Relaxed point defects in TiSn7O16 (Immm)

Each is one defect in a periodic cell, named by the atoms that it adds and removes. Nearby atoms may have rearranged, and its site needn't be the most stable one. Unless it was free, the lattice is the bulk crystal's, which may come from another functional.

Fe in place of one Sn atom (FeO64Sn27Ti4, charge -4), loosely relaxed in r2SCAN:
96
Lattice="-6.7002 6.7077 0 6.7002 6.7077 0 0 0 -12.6912" pbc="T T T"
O 0.014 1.289 -11.187
O 0.001 5.427 -11.174
O -0.01 7.995 -11.187
O -3.341 8.783 -11.152
Sn -0.055 10.065 -11.151
O 0.002 12.134 -11.175
Sn 0.062 3.358 -11.149
O 3.346 4.635 -11.142
O -3.347 4.677 -11.105
Sn 3.352 6.649 -11.146
Sn -3.347 6.765 -11.146
O 3.353 8.738 -11.108
Sn 0.004 0.009 -9.571
Sn 0.001 6.715 -9.57
Sn -3.348 10.062 -9.563
O 1.298 10.06 -9.551
Sn -3.348 3.353 -9.516
O -1.294 3.353 -9.549
O 1.301 3.35 -9.515
O -4.653 6.72 -9.534
O -2.042 6.718 -9.536
O 2.045 6.71 -9.536
O 4.66 6.708 -9.539
O -1.295 10.062 -9.514
O -0.008 5.405 -7.953
O 0.013 8.018 -7.95
O 0.015 12.113 -7.953
O -0.007 1.31 -7.949
Sn -0.007 3.358 -7.934
O -3.347 4.64 -7.894
O 3.354 4.63 -7.891
Sn -3.348 6.721 -7.939
Sn 3.352 6.7 -7.941
O -3.346 8.791 -7.889
O 3.354 8.781 -7.892
Sn 0.013 10.066 -7.932
Sn 0.003 0.002 -6.351
Ti -3.347 3.36 -6.352
O -1.347 3.359 -6.352
O 1.335 3.36 -6.353
Ti 3.352 3.358 -6.353
O -4.664 6.711 -6.35
O -2.031 6.711 -6.355
Sn 0.003 6.71 -6.352
O 2.037 6.707 -6.351
O 4.668 6.707 -6.356
O -1.331 10.067 -6.353
O 1.353 10.067 -6.353
O -0.008 1.311 -4.756
Sn -0.006 3.358 -4.771
O -3.349 4.64 -4.811
O 3.351 4.631 -4.814
O -0.01 5.405 -4.753
Sn -3.346 6.721 -4.766
Sn 3.353 6.7 -4.765
O 0.012 8.019 -4.756
O -3.35 8.79 -4.817
O 3.35 8.781 -4.815
Sn 0.011 10.065 -4.773
O 0.012 12.112 -4.751
Sn -3.348 3.353 -3.188
O -1.295 3.352 -3.155
O 1.301 3.354 -3.191
O -4.654 6.718 -3.17
O -2.042 6.72 -3.171
O 2.045 6.707 -3.168
O 4.66 6.71 -3.17
O -1.295 10.057 -3.189
O 1.298 10.06 -3.157
Sn 0.004 0.009 -3.136
Sn 0.002 6.715 -3.136
Sn -3.348 10.062 -3.144
Sn 0.06 3.357 -1.558
O 3.36 4.636 -1.564
O -3.349 4.678 -1.602
Sn 3.352 6.649 -1.56
Sn -3.349 6.765 -1.561
O 3.352 8.738 -1.599
O -3.355 8.783 -1.553
Sn -0.055 10.066 -1.554
O 0.015 1.287 -1.518
O 0.002 5.427 -1.53
O -0.01 7.996 -1.518
O 0.003 12.134 -1.532
Sn -3.347 3.355 -0.008
O -1.302 3.355 -0.007
O 1.364 3.4 -0.008
O -4.702 6.676 -0.006
O -1.993 6.676 -0.009
Ti 0.003 6.704 -0.008
O 1.995 6.736 -0.007
O 4.71 6.736 -0.008
Fe -3.348 10.053 -0.007
O -1.361 10.107 -0.007
O 1.309 10.063 -0.008
Ti 0 13.411 -0.007

Cu in place of one Sn atom (CuO64Sn27Ti4, charge -3), loosely relaxed in r2SCAN:
96
Lattice="-6.7002 6.7077 0 6.7002 6.7077 0 0 0 -12.6912" pbc="T T T"
Sn -3.351 3.363 -12.689
Ti -6.686 6.707 -12.677
O -4.691 6.708 -12.684
O -2.012 6.707 -12.682
Ti -0.016 6.707 -12.676
Sn -3.351 10.052 -12.689
O -0.02 1.289 -11.202
O 0.017 5.419 -11.199
O 0.016 7.996 -11.199
O -0.019 12.126 -11.202
Sn -0.001 3.355 -11.115
O -3.354 4.643 -11.1
O 3.35 4.655 -11.098
Sn 3.348 6.707 -11.114
O -3.352 8.771 -11.099
O 3.351 8.76 -11.097
Sn -0.001 10.06 -11.115
Sn -3.351 6.707 -11.042
O 1.297 3.344 -9.527
Sn -3.351 3.364 -9.473
O -1.298 3.365 -9.526
Sn -6.659 6.707 -9.543
O -4.676 6.708 -9.532
O -2.025 6.706 -9.535
Sn -0.043 6.707 -9.543
O 2.03 6.708 -9.538
O 4.669 6.707 -9.538
Sn -3.351 10.053 -9.474
O -1.298 10.052 -9.526
O 1.297 10.071 -9.527
O -0.049 1.316 -7.944
Sn 0 3.354 -7.909
O 3.351 4.668 -7.893
O 0.051 5.392 -7.945
Cu -3.36 6.71 -7.929
Sn 3.348 6.708 -7.922
O 0.049 8.023 -7.945
O 3.351 8.747 -7.894
Sn 0 10.061 -7.91
O -0.049 12.099 -7.944
O -3.353 4.565 -7.836
O -3.352 8.85 -7.836
Ti -3.35 3.451 -6.397
Ti -3.349 9.964 -6.397
O 1.338 3.34 -6.338
O -1.338 3.369 -6.338
Sn -6.659 6.708 -6.347
O -4.685 6.708 -6.33
O -2.013 6.708 -6.333
Sn -0.04 6.707 -6.346
O 2.019 6.708 -6.341
O 4.681 6.707 -6.343
O -1.338 10.047 -6.338
O 1.338 10.074 -6.338
Sn -3.347 6.707 -4.85
Sn 0.001 3.354 -4.778
O -3.35 4.624 -4.808
O 3.349 4.656 -4.82
Sn 3.351 6.708 -4.779
O -3.349 8.791 -4.808
O 3.349 8.759 -4.82
Sn 0.001 10.061 -4.777
O -0.028 1.312 -4.726
O 0.028 5.395 -4.723
O 0.028 8.02 -4.723
O -0.028 12.102 -4.726
O -1.3 3.355 -3.164
O 1.3 3.35 -3.164
Sn 3.35 3.379 -3.226
O -4.641 6.707 -3.18
O -2.058 6.707 -3.177
O 2.047 6.708 -3.153
O 4.655 6.707 -3.153
Sn 3.35 10.036 -3.226
O -1.301 10.06 -3.164
O 1.3 10.065 -3.163
Sn -6.689 6.707 -3.14
Sn -0.01 6.707 -3.137
Sn -0.001 3.353 -1.577
O -3.351 4.649 -1.606
O 3.35 4.655 -1.59
Sn -3.351 6.707 -1.571
Sn 3.35 6.707 -1.564
O -3.351 8.765 -1.606
O 3.35 8.76 -1.59
Sn -0.001 10.061 -1.577
O 0.004 1.284 -1.516
O -0.003 5.423 -1.515
O -0.004 7.992 -1.515
O 0.004 12.131 -1.516
O -1.313 3.357 -0.004
O 1.311 3.353 -0.004
O 2.008 6.708 -0.002
O 4.692 6.707 -0.002
O -1.313 10.059 -0.004
O 1.311 10.061 -0.004

Cu in place of one Sn atom (CuO64Sn27Ti4, charge +1), loosely relaxed in r2SCAN:
96
Lattice="-6.7002 6.7077 0 6.7002 6.7077 0 0 0 -12.6912" pbc="T T T"
O 0.009 1.28 -11.192
O 3.359 4.604 -11.197
O 0.009 5.428 -11.192
O -0.018 7.988 -11.193
O -3.341 8.812 -11.198
O -0.018 12.135 -11.193
Sn 0.038 3.354 -11.115
O -3.355 4.662 -11.11
Sn -3.358 6.72 -11.15
Sn 3.342 6.695 -11.15
O 3.346 8.754 -11.11
Sn -0.05 10.062 -11.117
Sn -0.007 6.71 -9.562
Sn 6.693 6.706 -9.562
O -1.3 3.354 -9.538
O 1.31 3.354 -9.517
Sn 3.345 3.354 -9.519
O 2.047 6.663 -9.545
O 4.637 6.662 -9.547
O -4.653 6.753 -9.546
O -2.063 6.754 -9.547
O -1.32 10.061 -9.518
O 1.288 10.061 -9.538
Sn 3.342 10.062 -9.501
O -0.028 1.302 -7.958
O -0.028 5.406 -7.958
O 0.01 8.01 -7.956
O 0.011 12.113 -7.956
Sn -0.019 3.354 -7.922
O -3.355 4.638 -7.872
O 3.349 4.627 -7.874
Sn -3.358 6.717 -7.931
Sn 3.342 6.699 -7.931
O -3.351 8.789 -7.874
O 3.345 8.777 -7.872
Sn 0.004 10.062 -7.923
O -1.365 3.354 -6.352
O 1.336 3.354 -6.355
Ti 3.346 3.354 -6.351
O -4.669 6.72 -6.352
O -2.046 6.719 -6.352
Sn -0.008 6.707 -6.353
O 2.031 6.696 -6.352
O 4.654 6.696 -6.352
Sn 6.692 6.708 -6.352
O 1.352 10.061 -6.353
Ti 3.345 10.062 -6.353
O -1.347 10.061 -6.35
Sn -0.016 3.354 -4.784
O -3.356 4.637 -4.834
O 3.34 4.626 -4.831
Sn -3.356 6.716 -4.774
Sn 3.344 6.699 -4.773
O -3.36 8.789 -4.831
O 3.344 8.778 -4.834
Sn 0.006 10.061 -4.78
O -0.022 1.303 -4.748
O -0.022 5.405 -4.748
O 0.014 8.009 -4.748
O 0.014 12.113 -4.748
O -1.297 3.354 -3.165
O 1.31 3.354 -3.188
Sn 3.345 3.354 -3.184
O 2.05 6.661 -3.158
O 4.64 6.664 -3.16
O -4.65 6.754 -3.158
O -2.06 6.75 -3.16
O -1.321 10.062 -3.186
O 1.291 10.061 -3.168
Sn 3.347 10.061 -3.203
Sn -0.007 6.707 -3.143
Sn 6.693 6.708 -3.144
Sn 0.043 3.354 -1.585
O -3.354 4.662 -1.595
Sn -3.354 6.72 -1.555
Sn 3.346 6.695 -1.555
O 3.346 8.753 -1.595
Sn -0.045 10.061 -1.59
O 0.011 1.281 -1.513
O 3.336 4.603 -1.505
O 0.011 5.426 -1.513
O -0.018 7.988 -1.514
O -3.365 8.812 -1.506
O -0.017 12.135 -1.514
O -1.258 3.354 -0.006
O 1.426 3.353 -0.001
Cu 3.348 3.354 -0.006
O -4.71 6.69 -0.008
O -1.999 6.688 -0.007
Ti -0.005 6.707 -0.008
O 1.99 6.726 -0.008
O 4.701 6.727 -0.007
Ti 6.695 6.708 -0.008
O -1.428 10.061 -0.012
O 1.251 10.062 -0.006
Sn 3.346 10.062 -0.007

Cu in place of one Sn atom (CuO64Sn27Ti4, charge +3), loosely relaxed in r2SCAN:
96
Lattice="-6.7002 6.7077 0 6.7002 6.7077 0 0 0 -12.6912" pbc="T T T"
O -1.285 3.228 -12.661
O 1.284 3.232 -12.661
Sn -3.35 3.357 -12.687
Sn 3.349 3.356 -12.686
O -2.014 6.709 -12.672
O 2.012 6.708 -12.674
O -1.285 10.186 -12.657
O 1.285 10.184 -12.658
O -0.001 5.476 -11.179
O 0 7.929 -11.176
O 0.038 0.78 -11.078
Sn -0.001 3.503 -11.113
O -3.314 4.665 -11.092
O 3.318 4.665 -11.092
Sn -3.412 6.711 -11.111
Sn 3.402 6.71 -11.112
O -3.324 8.756 -11.095
O 3.317 8.756 -11.095
Sn 0.001 9.9 -11.113
O 0.019 12.715 -10.99
O -1.288 3.281 -9.556
O 1.286 3.282 -9.556
O -1.289 10.129 -9.561
O 1.287 10.131 -9.559
Sn -3.352 3.355 -9.489
Sn 3.349 3.355 -9.49
O -4.709 6.705 -9.45
O -2.079 6.719 -9.521
Sn -0.001 6.699 -9.528
O 2.077 6.715 -9.519
O 4.71 6.724 -9.461
Cu -0.004 0.027 -9.292
O -0.002 5.384 -7.961
O -0.002 8.024 -7.963
O -0.001 1.257 -7.937
Sn -0.002 3.338 -7.936
O -3.327 4.627 -7.863
O 3.333 4.628 -7.865
Sn -3.359 6.71 -7.902
Sn 3.363 6.709 -7.904
O -3.331 8.791 -7.864
O 3.329 8.79 -7.864
Sn -0.003 10.073 -7.94
O -0.008 12.131 -7.926
O -1.343 3.316 -6.371
O 1.341 3.318 -6.372
Sn 0.001 6.7 -6.357
O 2.031 6.703 -6.351
O -1.345 10.077 -6.367
O 1.343 10.081 -6.37
O -4.662 6.707 -6.327
O -2.03 6.705 -6.348
O 4.663 6.71 -6.326
Ti -3.349 10.06 -6.348
Ti 3.349 10.06 -6.349
Sn 0 13.397 -6.328
O 0.002 1.314 -4.777
Sn 0 3.357 -4.785
O -3.335 4.626 -4.842
O 3.33 4.627 -4.842
O -0.001 5.395 -4.76
Sn -3.335 6.704 -4.768
Sn 3.334 6.704 -4.769
O 0.001 8.005 -4.76
O -3.334 8.784 -4.843
O 3.327 8.783 -4.843
Sn -0.001 10.036 -4.779
O 0.001 12.077 -4.773
O -1.3 3.343 -3.174
O 1.301 3.348 -3.172
O -4.653 6.704 -3.173
O -2.036 6.707 -3.17
Sn -0.002 6.704 -3.161
O 2.033 6.706 -3.171
O 4.65 6.706 -3.173
Sn -3.35 10.059 -3.204
O -1.302 10.063 -3.17
O 1.301 10.06 -3.169
Sn 3.35 10.059 -3.204
Sn -0.001 13.404 -3.245
O 0 1.292 -1.604
Sn -0.001 3.383 -1.588
O -3.318 4.653 -1.587
O 3.321 4.655 -1.586
Sn -3.331 6.706 -1.573
Sn 3.326 6.706 -1.573
O -3.324 8.76 -1.584
O 3.323 8.758 -1.584
Sn -0.002 10.036 -1.585
O 0 12.123 -1.594
O -0.002 5.427 -1.498
O -0.001 7.987 -1.496
Ti -0.009 0.015 -0.298
O -4.745 6.696 -0.036
Ti -0.004 6.708 -0.038
O 4.744 6.705 -0.031

Cu in place of one Sn atom (CuO64Sn27Ti4, charge -2, atomic moments summing to 1 μB), loosely relaxed in r2SCAN:
96
Lattice="-6.7002 6.7077 0 6.7002 6.7077 0 0 0 -12.6912" pbc="T T T"
O -1.312 3.351 -12.689
Ti -6.683 6.708 -12.673
O -4.689 6.708 -12.675
O -2.012 6.707 -12.674
Ti -0.017 6.707 -12.674
O 1.999 6.707 -12.689
O 4.7 6.707 -12.688
Sn -3.35 10.047 -12.689
O -1.311 10.063 -12.69
O 1.31 10.058 -12.69
O 0.002 1.282 -11.189
O -0.003 5.426 -11.187
O -0.004 7.989 -11.187
O 0.002 12.133 -11.189
Sn 0 3.355 -11.112
O -3.35 4.646 -11.087
O 3.349 4.658 -11.105
Sn 3.347 6.707 -11.112
O -3.349 8.767 -11.087
O 3.349 8.756 -11.105
Sn 0 10.061 -11.111
Sn -3.351 6.706 -11.042
O -1.299 3.355 -9.524
O 1.297 3.351 -9.523
Sn 3.349 3.375 -9.479
Sn -6.66 6.706 -9.536
O -4.649 6.707 -9.485
O -2.057 6.707 -9.479
Sn -0.043 6.707 -9.535
O 2.028 6.707 -9.534
O 4.671 6.707 -9.536
Sn 3.349 10.039 -9.479
O -1.299 10.06 -9.523
O 1.298 10.063 -9.523
O -0.038 1.313 -7.944
Sn -0.001 3.353 -7.909
O 3.351 4.678 -7.881
O 0.036 5.393 -7.943
Cu -3.351 6.708 -7.928
Sn 3.351 6.707 -7.917
O 0.035 8.021 -7.943
O 3.351 8.736 -7.882
Sn -0.001 10.061 -7.91
O -0.037 12.101 -7.943
O -3.349 4.528 -7.833
O -3.349 8.887 -7.833
Ti -3.35 3.431 -6.389
Sn -6.659 6.708 -6.35
O -4.651 6.707 -6.391
O -2.046 6.707 -6.387
Ti -3.349 9.984 -6.389
O 1.34 3.347 -6.336
O -1.339 3.359 -6.334
Sn -0.04 6.707 -6.348
O 2.018 6.707 -6.335
O 4.683 6.707 -6.334
O -1.338 10.055 -6.334
O 1.339 10.067 -6.336
Sn 0.002 3.353 -4.773
O -3.351 4.622 -4.82
O 3.349 4.657 -4.811
Sn -3.349 6.707 -4.845
Sn 3.35 6.707 -4.769
O -3.351 8.792 -4.82
O 3.35 8.757 -4.811
Sn 0.002 10.061 -4.771
O 0.007 1.305 -4.733
O -0.001 5.4 -4.733
O -0.001 8.014 -4.733
O 0.007 12.108 -4.735
O -1.298 3.35 -3.163
O 1.3 3.356 -3.161
Sn 3.351 3.381 -3.219
O -4.641 6.707 -3.187
O -2.057 6.707 -3.187
O 4.663 6.707 -3.151
Sn 3.351 10.034 -3.218
O -1.299 10.064 -3.163
O 1.301 10.058 -3.161
Sn -6.688 6.706 -3.136
Sn -0.01 6.707 -3.136
O 2.039 6.707 -3.15
Sn -0.002 3.353 -1.572
O -3.349 4.653 -1.607
O 3.351 4.655 -1.585
Sn -3.349 6.706 -1.574
Sn 3.351 6.707 -1.565
O -3.349 8.761 -1.606
O 3.352 8.758 -1.586
Sn 0 10.061 -1.574
O 0.011 1.279 -1.502
O -0.012 5.427 -1.502
O -0.013 7.987 -1.501
O 0.012 12.135 -1.502
Sn -3.35 3.368 0
O 1.311 3.355 0.001

Cu in place of one Sn atom (CuO64Sn27Ti4, charge +2, atomic moments summing to 0.9 μB), loosely relaxed in r2SCAN:
96
Lattice="-6.7002 6.7077 0 6.7002 6.7077 0 0 0 -12.6912" pbc="T T T"
Sn -3.349 3.397 -12.676
Ti -6.662 6.677 -12.686
O -4.688 6.671 -12.685
O -1.977 6.693 -12.678
Ti -0.001 6.743 -12.67
O 2.004 6.781 -12.674
O -1.313 10.038 -12.668
O 1.288 10.059 -12.672
Cu -3.138 10.008 -12.644
O 0.04 1.326 -11.198
O 3.437 4.582 -11.169
O 0.057 5.374 -11.198
O -0.006 7.96 -11.174
O -3.469 8.768 -11.155
O -0.003 12.158 -11.181
O -3.298 4.653 -11.079
Sn -3.33 6.712 -11.118
Sn 3.383 6.675 -11.133
O 3.417 8.763 -11.11
Sn -0.017 10.062 -11.085
Sn -0.144 3.351 -10.987
O 1.275 3.358 -9.53
Sn -6.681 6.718 -9.535
O -4.636 6.715 -9.531
O -2.03 6.709 -9.525
Sn 0.022 6.679 -9.535
O 2.073 6.659 -9.547
O 4.667 6.694 -9.529
Sn -3.366 10.034 -9.52
O -1.316 10.024 -9.517
Sn 3.305 10.04 -9.463
O 1.283 10.051 -9.522
O -1.359 3.347 -9.424
O 0.006 12.097 -7.953
O -0.004 1.297 -7.935
Sn 0.007 3.343 -7.875
O 3.34 4.608 -7.883
O 0.014 5.388 -7.937
Sn -3.34 6.688 -7.915
Sn 3.354 6.679 -7.916
O 0.031 7.999 -7.946
O -3.359 8.77 -7.874
Sn -0.017 10.047 -7.902
O -3.385 4.612 -7.844
O 3.315 8.749 -7.847
Ti 3.35 3.354 -6.377
O -1.374 3.34 -6.349
O 1.353 3.339 -6.335
O -4.666 6.699 -6.348
O -2.028 6.683 -6.347
Sn 0.01 6.706 -6.338
O 2.046 6.667 -6.33
O 4.661 6.66 -6.334
O 1.329 10.043 -6.328
Ti 3.316 10.021 -6.348
O -1.365 10.065 -6.339
Sn 0 13.388 -6.34
O -3.338 8.73 -4.875
Sn -0.027 3.341 -4.808
O -3.378 4.624 -4.839
O 3.338 4.582 -4.797
Sn -3.352 6.674 -4.78
Sn 3.355 6.663 -4.752
O 3.342 8.753 -4.811
Sn -0.032 10.066 -4.764
O -0.049 1.289 -4.739
O -0.002 5.394 -4.738
O -0.009 8.018 -4.73
O 0.011 12.106 -4.717
O 1.288 3.298 -3.216
O -1.338 3.36 -3.216
O -2.053 6.733 -3.162
Sn -0.007 6.702 -3.152
Sn -3.38 9.917 -3.244
O 1.276 10.052 -3.156
Sn 3.317 10.091 -3.223
Sn 0.006 0.01 -3.13
O 4.633 6.609 -3.095
O 2.048 6.694 -3.137
O -4.639 6.763 -3.149
O -1.351 10.11 -3.123
Sn -0.046 3.364 -1.682
O -3.325 4.677 -1.588
Sn -3.332 6.732 -1.553
O 3.388 8.833 -1.585
Sn -0.004 10.05 -1.573
O 0.06 1.326 -1.482
O 2.959 4.605 -1.485
O -0.002 5.408 -1.52
Sn 3.318 6.835 -1.543
O 0.002 7.969 -1.501
O -3.266 8.801 -1.505
O 0.014 12.144 -1.491
O 1.952 4.046 -0.618
O -1.187 3.363 -0.011
O 4.701 6.684 -0.036

Cu in place of one Sn atom (CuO128Sn55Ti8, charge -1, atomic moments summing to 1.9 μB), loosely relaxed in r2SCAN:
192
Lattice="0 -13.4153 0 0 -6.7077 -12.6912 13.4004 -6.7077 0" pbc="T T T"
Ti 0.016 -20.12 -12.679
O 2.004 -20.122 -12.663
O 4.696 -20.124 -12.663
Ti 6.685 -20.126 -12.679
O 6.698 -21.406 -11.182
O 13.398 -21.4 -11.186
O 0.002 -18.84 -11.182
O 6.697 -18.844 -11.182
O 13.397 -18.844 -11.186
O 6.703 -14.695 -11.186
O 6.703 -12.139 -11.186
O 0.003 -7.987 -11.182
O 10.048 -22.173 -11.095
Sn 10.037 -20.124 -11.121
O 3.35 -18.069 -11.1
O 10.048 -18.074 -11.095
Sn 0.001 -16.767 -11.114
Sn 6.699 -16.77 -11.114
O 3.351 -15.465 -11.087
O 10.052 -15.465 -11.095
Sn 3.35 -13.416 -11.128
Sn 10.064 -13.415 -11.121
O 3.35 -11.366 -11.087
O 10.053 -11.366 -11.095
Sn 0.001 -10.061 -11.114
Sn 6.7 -10.064 -11.114
O 3.35 -8.762 -11.1
Sn 3.35 -20.123 -11.049
Sn 13.392 -20.122 -9.552
Sn 6.709 -13.416 -9.552
O 12.094 -23.465 -9.522
O 4.634 -20.124 -9.466
Sn 6.658 -20.125 -9.539
O 8.727 -20.124 -9.528
O 11.341 -20.123 -9.518
O 1.298 -16.768 -9.519
Sn 3.35 -16.797 -9.477
O 5.402 -16.77 -9.519
O 8.007 -16.759 -9.522
Sn 10.05 -16.769 -9.486
O 12.094 -16.779 -9.522
O 2.042 -13.415 -9.525
O 4.659 -13.415 -9.525
O 8.76 -13.416 -9.518
O 11.374 -13.414 -9.528
O 1.298 -10.061 -9.519
O 5.402 -10.062 -9.519
O 8.007 -10.073 -9.522
Sn 10.05 -10.062 -9.486
Sn 3.35 -10.034 -9.477
Sn 0.043 -6.706 -9.539
O 2.066 -6.707 -9.466
Sn 13.398 -23.477 -7.915
O 10.043 -22.199 -7.855
O 13.392 -21.427 -7.946
Sn 10.021 -20.124 -7.925
O 6.74 -18.812 -7.946
O 13.392 -18.817 -7.946
O 10.043 -18.049 -7.855
Sn 6.703 -16.772 -7.915
Sn 13.398 -16.766 -7.915
O 3.35 -15.494 -7.865
O 10.057 -15.49 -7.855
O 6.709 -14.721 -7.946
O 13.36 -14.726 -7.945
Sn 3.35 -13.415 -7.925
Sn 10.08 -13.414 -7.925
O 6.709 -12.111 -7.946
O 13.36 -12.101 -7.946
O 3.35 -11.337 -7.865
O 10.057 -11.34 -7.855
Sn 6.703 -10.061 -7.915
O 6.741 -8.021 -7.946
Cu 3.35 -6.707 -7.918
O 3.35 -18.07 -7.842
O 3.35 -8.761 -7.842
O 11.349 -20.123 -6.352
Ti 3.351 -16.833 -6.378
O 8.751 -13.415 -6.351
Ti 3.349 -9.998 -6.378
Sn 0.041 -6.705 -6.359
O 2.061 -6.707 -6.403
O 4.639 -6.708 -6.404
Sn 6.659 -6.709 -6.359
O 8.72 -20.124 -6.339
Sn 13.393 -20.122 -6.347
O 1.339 -16.773 -6.347
O 5.362 -16.774 -6.348
O 8.055 -16.759 -6.343
Ti 10.05 -16.769 -6.347
O 12.045 -16.779 -6.343
O 2.034 -13.416 -6.349
O 4.667 -13.416 -6.349
Sn 6.708 -13.416 -6.347
O 11.381 -13.414 -6.34
O 1.338 -10.057 -6.347
O 5.362 -10.057 -6.347
O 8.055 -10.073 -6.343
Ti 10.05 -10.061 -6.346
O 12.046 -10.05 -6.343
Sn 10.039 -20.124 -4.772
O 6.696 -18.818 -4.75
O 10.047 -18.049 -4.836
Sn 6.699 -16.768 -4.778
O 3.35 -15.484 -4.84
O 10.054 -15.489 -4.836
Sn 3.35 -13.415 -4.764
Sn 10.061 -13.415 -4.772
O 3.35 -11.347 -4.84
O 10.054 -11.341 -4.836
Sn 0.002 -10.062 -4.778
Sn 6.699 -10.064 -4.778
O 3.35 -8.789 -4.833
O 10.046 -8.782 -4.836
O 0.004 -8.013 -4.75
Sn 3.35 -6.708 -4.838
O 3.35 -4.627 -4.833
Sn 0.002 -3.351 -4.778
O 13.393 -21.425 -4.746
O 13.393 -18.819 -4.746
O 6.707 -14.719 -4.746
O 6.707 -12.113 -4.746
O 6.697 -8.015 -4.75
O 0.004 -5.4 -4.75
O 11.35 -20.123 -3.174
O 5.4 -16.765 -3.173
O 8.005 -16.77 -3.174
Sn 10.05 -16.769 -3.208
O 12.096 -16.768 -3.174
Sn 3.35 -16.748 -3.215
O 2.046 -13.415 -3.156
O 4.655 -13.415 -3.156
O 8.751 -13.415 -3.174
O 11.359 -13.415 -3.17
O 1.3 -10.065 -3.173
Sn 3.35 -10.082 -3.215
O 5.401 -10.067 -3.173
O 8.005 -10.062 -3.174
Sn 10.05 -10.061 -3.207
O 12.096 -10.061 -3.174
O 2.052 -6.707 -3.201
O 4.648 -6.707 -3.201
O 8.742 -6.708 -3.17
O 1.3 -3.348 -3.173
Sn 0 -13.414 -3.137
Sn 6.7 -13.416 -3.137
Sn 0.009 -6.706 -3.147
Sn 6.691 -6.709 -3.147
O 10.049 -18.073 -1.6
Sn 6.7 -16.769 -1.579
O 3.35 -15.462 -1.589
O 10.052 -15.465 -1.6
Sn 10.05 -13.415 -1.57
O 3.35 -11.368 -1.589
O 10.052 -11.366 -1.599
Sn 0.001 -10.061 -1.579
Sn 6.7 -10.064 -1.579
O 3.35 -8.759 -1.611
O 10.049 -8.757 -1.599
Sn 3.35 -6.707 -1.597
Sn 10.05 -6.707 -1.57
O 3.35 -4.656 -1.611
Sn 0.001 -3.351 -1.579
O 6.699 -14.696 -1.506
Sn 3.35 -13.415 -1.545
O 0.002 -12.134 -1.506
O 6.699 -12.137 -1.505
O -0.001 -7.986 -1.512
O 6.702 -7.988 -1.512
O -0.001 -5.427 -1.512
O 6.701 -5.429 -1.512
O 0.002 -1.278 -1.505
O 8.013 -16.769 -0.001
Sn 10.051 -16.769 -0.001
O 12.088 -16.769 -0.002
O 8.699 -13.417 -0.004
O 11.396 -13.415 0.001
O 1.31 -10.054 -0.002
Sn 3.35 -10.051 0
O 5.39 -10.055 -0.001
O 8.013 -10.063 -0.001
Sn 10.051 -10.062 0
O 12.088 -10.061 -0.001
Ti 0 -6.706 -0.005
O 2.001 -6.707 -0.013
O 4.699 -6.708 -0.013
Ti 6.7 -6.709 -0.005
O 8.704 -6.708 0.001
O 11.402 -6.707 -0.004
O 1.31 -3.359 -0.001
Sn 3.35 -3.364 0
O 5.39 -3.361 -0.001
